Relaxed structures from a DFT study of CCHCHCHCHCO adsorbed on Rh(111)

They can include metastable forms and reference structures, such as a clean host or a free molecule. Learned potentials proposed many of the starting structures, and made any amorphous part.

A slab (C6H4ORh64), relaxed in rev-vdW-DF2 with the first 32 atoms held:
75
Lattice="10.7803 0 0 -5.3901 9.336 0 0 0 22.5" pbc="T T F"
Rh 0 1.556 6
Rh 2.695 1.556 6
Rh 5.39 1.556 6
Rh 8.085 1.556 6
Rh -1.347 3.89 6
Rh 1.347 3.89 6
Rh 4.043 3.89 6
Rh 6.738 3.89 6
Rh -2.695 6.224 6
Rh 0 6.224 6
Rh 2.695 6.224 6
Rh 5.39 6.224 6
Rh -4.043 8.558 6
Rh -1.348 8.558 6
Rh 1.348 8.558 6
Rh 4.043 8.558 6
Rh 1.347 0.778 8.2
Rh 4.043 0.778 8.2
Rh 6.738 0.778 8.2
Rh 9.433 0.778 8.2
Rh 0 3.112 8.2
Rh 2.695 3.112 8.2
Rh 5.39 3.112 8.2
Rh 8.085 3.112 8.2
Rh -1.347 5.446 8.2
Rh 1.347 5.446 8.2
Rh 4.043 5.446 8.2
Rh 6.738 5.446 8.2
Rh -2.695 7.78 8.2
Rh 0 7.78 8.2
Rh 2.695 7.78 8.2
Rh 5.39 7.78 8.2
Rh 2.692 0.016 10.373
Rh 5.385 0.019 10.376
Rh 10.772 0.003 10.361
Rh 1.348 2.346 10.375
Rh 4.045 2.341 10.351
Rh 6.718 2.339 10.366
Rh 9.424 2.337 10.364
Rh 0.021 4.657 10.386
Rh 2.693 4.659 10.386
Rh 5.388 4.667 10.356
Rh 8.08 4.667 10.356
Rh -1.34 7.006 10.358
Rh 1.355 7 10.384
Rh 4.03 6.991 10.388
Rh 6.715 7.002 10.382
Rh 2.685 9.334 10.361
Rh -0.062 1.543 12.518
Rh 8.047 1.558 12.537
Rh -1.381 3.89 12.525
Rh 6.781 3.904 12.517
Rh -2.684 6.235 12.518
Rh -0.036 6.244 12.524
Rh -1.361 8.537 12.519
Rh -4.053 8.565 12.517
Rh 1.323 8.585 12.542
Rh 4.014 8.589 12.525
Rh 2.631 1.536 12.559
Rh 4.062 3.976 12.625
Rh 5.452 6.265 12.579
Rh 5.376 1.568 12.686
Rh 1.26 3.883 12.727
Rh 2.637 6.235 12.653
C 3.985 2.414 13.818
C 3.944 5.269 14.211
O 4.994 5.884 14.603
C 2.866 2.141 14.654
C 2.626 5.503 14.731
C 1.715 3.044 14.775
C 1.594 4.475 14.781
H 0.84 2.536 15.198
H 0.655 4.831 15.219
H 2.857 1.254 15.299
H 2.51 6.352 15.418

A slab (C6H4ORh64), relaxed in rev-vdW-DF2 with the first 32 atoms held:
75
Lattice="10.7803 0 0 -5.3901 9.336 0 0 0 22.5" pbc="T T F"
Rh 0 1.556 6
Rh 2.695 1.556 6
Rh 5.39 1.556 6
Rh 8.085 1.556 6
Rh -1.347 3.89 6
Rh 1.347 3.89 6
Rh 4.043 3.89 6
Rh 6.738 3.89 6
Rh -2.695 6.224 6
Rh 0 6.224 6
Rh 2.695 6.224 6
Rh 5.39 6.224 6
Rh -4.043 8.558 6
Rh -1.348 8.558 6
Rh 1.348 8.558 6
Rh 4.043 8.558 6
Rh 1.347 0.778 8.2
Rh 4.043 0.778 8.2
Rh 6.738 0.778 8.2
Rh 9.433 0.778 8.2
Rh 0 3.112 8.2
Rh 2.695 3.112 8.2
Rh 5.39 3.112 8.2
Rh 8.085 3.112 8.2
Rh -1.347 5.446 8.2
Rh 1.347 5.446 8.2
Rh 4.043 5.446 8.2
Rh 6.738 5.446 8.2
Rh -2.695 7.78 8.2
Rh 0 7.78 8.2
Rh 2.695 7.78 8.2
Rh 5.39 7.78 8.2
Rh 0 0.002 10.366
Rh 2.71 0.002 10.386
Rh 5.377 0.01 10.365
Rh 8.074 0.007 10.37
Rh 1.359 2.318 10.391
Rh 4.03 2.329 10.352
Rh 6.732 2.331 10.369
Rh 9.426 2.323 10.375
Rh -0.002 4.663 10.362
Rh 2.695 4.657 10.381
Rh 5.375 4.659 10.373
Rh 8.079 4.665 10.358
Rh -4.042 7.01 10.356
Rh -1.35 7.027 10.385
Rh 1.339 7.007 10.369
Rh 4.031 7.006 10.359
Rh -0.036 1.548 12.537
Rh -1.369 3.865 12.528
Rh 1.309 3.889 12.528
Rh 6.753 3.949 12.524
Rh -2.7 6.212 12.517
Rh -0.007 6.182 12.513
Rh 2.683 6.235 12.521
Rh 5.395 6.242 12.515
Rh -4.065 8.546 12.527
Rh 4.07 8.54 12.53
Rh 2.667 1.542 12.647
Rh 4.033 3.961 12.57
Rh 1.355 8.506 12.577
Rh 5.356 1.637 12.654
Rh 8.063 1.557 12.699
Rh -1.36 8.49 12.72
C 6.647 0.788 13.859
C 4.133 2.151 14.211
O 4.108 3.373 14.592
C 3.286 1.121 14.738
C 0.936 9.005 14.671
C -0.422 8.448 14.772
C -1.724 9.052 14.782
H -0.417 7.433 15.186
H -2.501 8.408 15.208
H 1.693 8.552 15.322
H 2.48 1.438 15.413

A slab (C6H4ORh64), relaxed in rev-vdW-DF2 with the first 32 atoms held:
75
Lattice="10.7803 0 0 -5.3901 9.336 0 0 0 22.5" pbc="T T F"
Rh 0 1.556 6
Rh 2.695 1.556 6
Rh 5.39 1.556 6
Rh 8.085 1.556 6
Rh -1.347 3.89 6
Rh 1.347 3.89 6
Rh 4.043 3.89 6
Rh 6.738 3.89 6
Rh -2.695 6.224 6
Rh 0 6.224 6
Rh 2.695 6.224 6
Rh 5.39 6.224 6
Rh -4.043 8.558 6
Rh -1.348 8.558 6
Rh 1.348 8.558 6
Rh 4.043 8.558 6
Rh 1.347 0.778 8.2
Rh 4.043 0.778 8.2
Rh 6.738 0.778 8.2
Rh 9.433 0.778 8.2
Rh 0 3.112 8.2
Rh 2.695 3.112 8.2
Rh 5.39 3.112 8.2
Rh 8.085 3.112 8.2
Rh -1.347 5.446 8.2
Rh 1.347 5.446 8.2
Rh 4.043 5.446 8.2
Rh 6.738 5.446 8.2
Rh -2.695 7.78 8.2
Rh 0 7.78 8.2
Rh 2.695 7.78 8.2
Rh 5.39 7.78 8.2
Rh 2.704 0.002 10.358
Rh 5.402 0.002 10.363
Rh 10.773 0.004 10.356
Rh 1.346 2.349 10.359
Rh 4.048 2.326 10.37
Rh 6.735 2.324 10.368
Rh 9.424 2.342 10.361
Rh -2.698 4.672 10.362
Rh -0.001 4.71 10.407
Rh 2.691 4.664 10.354
Rh 5.384 4.674 10.37
Rh -1.335 7.007 10.377
Rh 1.341 7.012 10.387
Rh 4.033 7.004 10.351
Rh 6.735 7 10.372
Rh 2.682 9.329 10.388
Rh -0.009 1.568 12.522
Rh 2.641 1.587 12.517
Rh 8.11 1.59 12.531
Rh -1.359 3.892 12.531
Rh 1.342 3.896 12.531
Rh 4.046 3.87 12.526
Rh 6.726 3.873 12.533
Rh -2.728 6.199 12.526
Rh 5.406 6.219 12.55
Rh -1.438 8.545 12.531
Rh -4.069 8.574 12.519
Rh 4.072 8.594 12.529
Rh 2.745 6.188 12.555
Rh 5.374 1.579 12.654
Rh -0.034 6.212 12.785
Rh 1.417 8.527 12.754
C 5.327 0.002 13.803
C 3.09 6.947 14.354
C -0.937 8.565 14.631
C 1.799 7.594 14.665
C 0.667 6.634 14.776
C -0.656 7.146 14.84
O 4.132 6.902 14.996
H 0.865 5.658 15.233
H -1.725 9.037 15.226
H -1.44 6.547 15.31
H 1.844 8.382 15.437

A slab (C6H4ORh64), relaxed in rev-vdW-DF2 with the first 32 atoms held:
75
Lattice="10.7803 0 0 -5.3901 9.336 0 0 0 22.5" pbc="T T F"
Rh 0 1.556 6
Rh 2.695 1.556 6
Rh 5.39 1.556 6
Rh 8.085 1.556 6
Rh -1.347 3.89 6
Rh 1.347 3.89 6
Rh 4.043 3.89 6
Rh 6.738 3.89 6
Rh -2.695 6.224 6
Rh 0 6.224 6
Rh 2.695 6.224 6
Rh 5.39 6.224 6
Rh -4.043 8.558 6
Rh -1.348 8.558 6
Rh 1.348 8.558 6
Rh 4.043 8.558 6
Rh 1.347 0.778 8.2
Rh 4.043 0.778 8.2
Rh 6.738 0.778 8.2
Rh 9.433 0.778 8.2
Rh 0 3.112 8.2
Rh 2.695 3.112 8.2
Rh 5.39 3.112 8.2
Rh 8.085 3.112 8.2
Rh -1.347 5.446 8.2
Rh 1.347 5.446 8.2
Rh 4.043 5.446 8.2
Rh 6.738 5.446 8.2
Rh -2.695 7.78 8.2
Rh 0 7.78 8.2
Rh 2.695 7.78 8.2
Rh 5.39 7.78 8.2
Rh -2.697 4.68 10.348
Rh -1.331 7.003 10.337
Rh 5.391 0.01 10.364
Rh 8.095 0.01 10.364
Rh -1.351 2.347 10.379
Rh 1.337 2.328 10.364
Rh 4.035 2.332 10.362
Rh 6.74 2.35 10.387
Rh -0.014 4.669 10.37
Rh 2.69 4.674 10.368
Rh 5.384 4.679 10.365
Rh 1.356 7.006 10.361
Rh 4.056 7.009 10.379
Rh 6.725 7.002 10.369
Rh -2.72 9.324 10.394
Rh 5.382 9.33 10.399
Rh 8.072 1.538 12.527
Rh -0.012 1.6 12.54
Rh 2.685 1.562 12.527
Rh 5.374 1.554 12.529
Rh 1.325 3.895 12.542
Rh 3.995 3.875 12.526
Rh 0.042 6.25 12.517
Rh 2.682 6.221 12.53
Rh -2.643 6.306 12.522
Rh -1.321 8.575 12.528
Rh 1.351 8.566 12.526
Rh 6.669 3.877 12.588
Rh 5.367 6.192 12.598
Rh -1.345 3.895 12.688
Rh -4.043 8.554 12.726
Rh 4.02 8.565 12.67
C -2.733 4.795 13.771
C 6.888 4.83 14.603
C 6.058 6.063 14.62
C 4.496 8.628 14.602
C -4.066 7.386 14.671
C -4.793 8.617 14.727
H -3.035 7.414 15.045
H 5.138 5.98 15.218
H 1.014 0.119 15.297
H 6.691 4.053 15.351
O 3.7 8.735 15.506
